Relaxed structures: P6/mmm NdGa2(10-11) on F-43m CdS(110)

2 cells of NdGa2(10-11) on 2 of CdS(110), with [1-210] along [1-10]; the film is strained by +3.9% and −2.1% in the plane and −0.3% along its normal. The learned potential PET-MAD placed the film on the substrate, for up to three pairs of terminations. DFT then relaxed up to 6 Å on each side of the interface, with the rest of the substrate held and the rest of the film rigid, and the same atoms of each slab alone.

The interface (22 Cd, 20 Ga, 10 Nd and 22 S atoms), relaxed in r2SCAN+rVV10:
74
Lattice="4.1451 0 0 0 11.7241 0 0 0 50.4" pbc="T T F"
S 2.08 1.59 7.693
S 2.08 7.452 7.693
Cd 0.007 0.443 8.342
Cd 0.007 6.305 8.342
Cd 2.078 2.964 9.79
Cd 2.078 8.827 9.79
S 0.005 4.418 9.959
S 0.005 10.28 9.959
S 2.076 1.511 11.93
S 2.076 7.373 11.93
Cd 0.003 0.048 12.024
Cd 0.003 5.91 12.024
Cd 2.072 2.931 14.035
S 0 4.396 14.035
Cd 2.072 8.793 14.035
S 0 10.258 14.035
Cd 0 0 16.107
S 2.072 1.466 16.107
Cd 0 5.862 16.107
S 2.072 7.327 16.107
Cd 2.072 2.931 18.18
S 0 4.396 18.18
Cd 2.072 8.793 18.18
S 0 10.258 18.18
Cd 0 0 20.252
S 2.072 1.466 20.252
Cd 0 5.862 20.252
S 2.072 7.327 20.252
Cd 2.072 2.931 22.325
S 0 4.396 22.325
Cd 2.072 8.793 22.325
S 0 10.258 22.325
S 2.061 1.368 24.319
Cd 4.134 5.981 24.308
S 2.061 7.418 24.458
Cd 4.134 11.633 24.471
Cd 2.051 2.917 26.293
S 4.124 4.374 26.269
Cd 2.05 8.799 26.627
S 4.123 10.269 26.625
S 2.042 1.494 28.363
Cd 4.117 5.455 28.493
S 2.042 7.295 28.672
Cd 4.114 11.695 28.77
Nd 4.11 8.095 30.686
Ga 2.036 10.416 30.779
Ga 4.109 4.57 30.906
Nd 2.037 2.373 30.977
Ga 4.109 11.504 31.579
Ga 2.036 5.569 31.729
Ga 2.036 7.482 33.239
Ga 4.108 1.477 33.415
Nd 4.109 4.918 33.936
Nd 2.036 10.754 33.868
Ga 2.036 2.346 34.306
Ga 4.108 8.176 34.305
Ga 2.035 3.953 36.148
Ga 4.108 9.815 36.148
Nd 4.107 1.441 36.616
Nd 2.035 7.303 36.616
Ga 4.107 4.792 37.086
Ga 2.035 10.654 37.086
Ga 2.033 0.483 39.022
Ga 4.106 6.345 39.022
Nd 2.043 3.826 39.399
Nd 4.115 9.688 39.399
Ga 4.106 1.304 40.023
Ga 2.033 7.166 40.023
Ga 4.111 3.045 41.877
Ga 2.038 8.907 41.877
Nd 2.037 0.543 42.319
Nd 4.11 6.405 42.319
Ga 2.038 4.151 42.58
Ga 4.111 10.013 42.58

The strained slab of P6/mmm NdGa2(10-11) alone (20 Ga and 10 Nd atoms), relaxed in r2SCAN+rVV10:
30
Lattice="4.1451 0 0 0 11.7241 0 0 0 25.6" pbc="T T F"
Ga 4.103 4.598 6.912
Ga 2.03 10.46 6.912
Nd 2.031 2.371 7.248
Nd 4.103 8.233 7.248
Ga 2.03 5.69 7.647
Ga 4.103 11.551 7.647
Ga 4.104 1.532 9.495
Ga 2.031 7.395 9.494
Nd 4.105 4.907 10.058
Nd 2.033 10.77 10.057
Ga 2.031 2.349 10.47
Ga 4.104 8.21 10.471
Ga 2.032 3.955 12.323
Ga 4.104 9.817 12.323
Nd 4.104 1.443 12.792
Nd 2.031 7.305 12.792
Ga 4.104 4.795 13.261
Ga 2.031 10.657 13.261
Ga 2.03 0.486 15.197
Ga 4.102 6.348 15.197
Nd 2.039 3.828 15.574
Nd 4.112 9.69 15.574
Ga 4.102 1.306 16.198
Ga 2.03 7.168 16.198
Ga 4.107 3.048 18.053
Ga 2.035 8.91 18.053
Nd 2.034 0.545 18.495
Nd 4.106 6.407 18.495
Ga 2.034 4.153 18.755
Ga 4.107 10.015 18.755
